Relaxed crystal structures

Dy2O3 (Ia-3), relaxed in PBE0:
{"group": "Ia-3", "cell": {"a": 10.597}, "sites": [["Dy", "8a", 0, 0, 0], ["Dy", "24d", 0.2826, 0, 0.25], ["O", "48e", 0.0987, 0.1408, 0.6297]]}

Dy2Pt2O7 (Fd-3m), relaxed in PBE0:
{"group": "Fd-3m", "origin": 2, "cell": {"a": 10.143}, "sites": [["Dy", "16c", 0, 0, 0], ["Pt", "16d", 0.5, 0.5, 0.5], ["O", "8a", 0.125, 0.125, 0.125], ["O", "48f", 0.4114, 0.125, 0.125]]}

BaDy2O4 (Pnma), relaxed in PBE0:
{"group": "Pnma", "cell": {"a": 10.394, "b": 3.449, "c": 12.109}, "sites": [["Ba", "4c", 0.2468, 0.25, 0.1488], ["Dy", "4c", 0.0737, 0.25, 0.3888], ["Dy", "4c", 0.0779, 0.25, 0.8909], ["O", "4c", 0.0709, 0.25, 0.5742], ["O", "4c", 0.2905, 0.25, 0.8405], ["O", "4c", 0.3841, 0.25, 0.5184], ["O", "4c", 0.4815, 0.25, 0.2829]]}

Dy2SiO5 (C2/c), relaxed in PBE0:
{"group": "C2/c", "cell": {"a": 14.421, "b": 6.749, "c": 10.43, "beta": 122.19}, "sites": [["Dy", "8f", 0.0365, 0.2442, 0.4662], ["Dy", "8f", 0.1422, 0.12, 0.8365], ["Si", "8f", 0.1818, 0.4097, 0.3062], ["O", "8f", 0.0169, 0.094, 0.8962], ["O", "8f", 0.0908, 0.5064, 0.6389], ["O", "8f", 0.1198, 0.2154, 0.3221], ["O", "8f", 0.201, 0.4289, 0.9336], ["O", "8f", 0.2029, 0.1476, 0.6752]]}

Dy2MgTiO6 (P21/c), relaxed in PBE0:
{"group": "P2_1/c", "cell": {"a": 5.279, "b": 5.572, "c": 9.244, "beta": 124.5}, "sites": [["Dy", "4e", 0.23, 0.066, 0.7482], ["Mg", "2a", 0, 0, 0], ["Ti", "2d", 0.5, 0, 0.5], ["O", "4e", 0.1473, 0.1886, 0.4449], ["O", "4e", 0.2526, 0.7056, 0.4385], ["O", "4e", 0.3702, 0.042, 0.2576]]}

Ba5Dy8Zn4O21 (I4/m), relaxed in PBE0:
{"group": "I4/m", "cell": {"a": 13.751, "c": 5.695}, "sites": [["Ba", "2a", 0, 0, 0], ["Ba", "8h", 0.1391, 0.4658, 0], ["Dy", "8h", 0.1677, 0.7524, 0], ["Dy", "8h", 0.3575, 0.5884, 0], ["Zn", "8h", 0.0407, 0.2513, 0], ["O", "2b", 0, 0, 0.5], ["O", "8h", 0.0367, 0.6277, 0], ["O", "16i", 0.0474, 0.8219, 0.2492], ["O", "16i", 0.1478, 0.2577, 0.2471]]}

Dy2O3 (P-3m1), relaxed in PBE0:
{"group": "P-3m1", "cell": {"a": 3.653, "c": 5.821}, "sites": [["Dy", "2d", "1/3", "2/3", 0.2498], ["O", "2d", "1/3", "2/3", 0.6458], ["O", "1a", 0, 0, 0]]}
